Relaxed crystal structures

Li4IrO4 (Pmmm), relaxed in r2SCAN:
{"group": "Pmmm", "cell": {"a": 3.392, "b": 3.647, "c": 7.713}, "sites": [["Li", "2q", 0, 0, 0.3562], ["Li", "2t", 0.5, 0.5, 0.3503], ["Ir", "1b", 0.5, 0, 0], ["O", "1f", 0.5, 0.5, 0], ["O", "1g", 0, 0.5, 0.5], ["O", "2s", 0.5, 0, 0.2475]]}

K4IrO3Te (P42/mmc), relaxed in r2SCAN:
{"group": "P4_2/mmc", "cell": {"a": 8.692, "c": 7.694}, "sites": [["Ir", "2a", 0, 0, 0], ["O", "2e", 0, 0, 0.25], ["O", "4j", 0.2132, 0, 0], ["Te", "2c", 0, 0.5, 0], ["K", "8n", 0.222, 0.222, 0.25]]}

Na2Ag2IrO4 (P42/m), relaxed in r2SCAN:
{"group": "P4_2/m", "cell": {"a": 7.321, "c": 4.533}, "sites": [["Ir", "2c", 0, 0.5, 0], ["O", "4j", 0.2494, 0.5738, 0], ["O", "4j", 0.9249, 0.7547, 0], ["Ag", "4j", 0.2239, 0.9179, 0], ["Na", "4j", 0.6012, 0.7012, 0]]}

K2Ag2IrO4 (C2/m), relaxed in r2SCAN:
{"group": "C2/m", "cell": {"a": 9.481, "b": 6.138, "c": 6.547, "beta": 107.43}, "sites": [["Ir", "2a", 0, 0, 0], ["O", "8j", 0.0394, 0.2229, 0.8238], ["Ag", "4h", 0, 0.2337, 0.5], ["K", "4i", 0.6813, 0, 0.1353]]}

Li4IrO4 (Cm), relaxed in r2SCAN:
{"group": "Cm", "cell": {"a": 9.524, "b": 3.788, "c": 7.186, "beta": 136.79}, "sites": [["Ir", "2a", 0, 0, 0], ["O", "2a", 0.3014, 0, 0.2148], ["O", "2a", 0.8761, 0, 0.6307], ["O", "2a", 0.7041, 0, 0.801], ["O", "2a", 0.5128, 0, 0.0408], ["Li", "2a", 0.1951, 0, 0.8506], ["Li", "2a", 0.5956, 0, 0.4418], ["Li", "2a", 0.7704, 0, 0.1371], ["Li", "2a", 0.4181, 0, 0.5769]]}

Na4IrO4 (Pmmm), relaxed in r2SCAN:
{"group": "Pmmm", "cell": {"a": 4.208, "b": 3.799, "c": 8.464}, "sites": [["Na", "2q", 0, 0, 0.331], ["Na", "2t", 0.5, 0.5, 0.3477], ["Ir", "1b", 0.5, 0, 0], ["O", "1f", 0.5, 0.5, 0], ["O", "1g", 0, 0.5, 0.5], ["O", "2s", 0.5, 0, 0.2226]]}

Li4IrO4 (P2/m), relaxed in r2SCAN:
{"group": "P2/m", "cell": {"a": 5.59, "b": 3.234, "c": 4.708, "beta": 86.06}, "sites": [["Ir", "1a", 0, 0, 0], ["O", "2n", 0.1354, 0.5, 0.2043], ["O", "2m", 0.708, 0, 0.2787], ["Li", "2n", 0.1892, 0.5, 0.6046], ["Li", "2m", 0.6182, 0, 0.7351]]}

Li2Ag2IrO4 (P42/m), relaxed in r2SCAN:
{"group": "P4_2/m", "cell": {"a": 7.046, "c": 4.445}, "sites": [["Ir", "2c", 0, 0.5, 0], ["O", "4j", 0.2613, 0.5739, 0], ["O", "4j", 0.9144, 0.762, 0], ["Ag", "4j", 0.2493, 0.9226, 0], ["Li", "4j", 0.6303, 0.6787, 0]]}
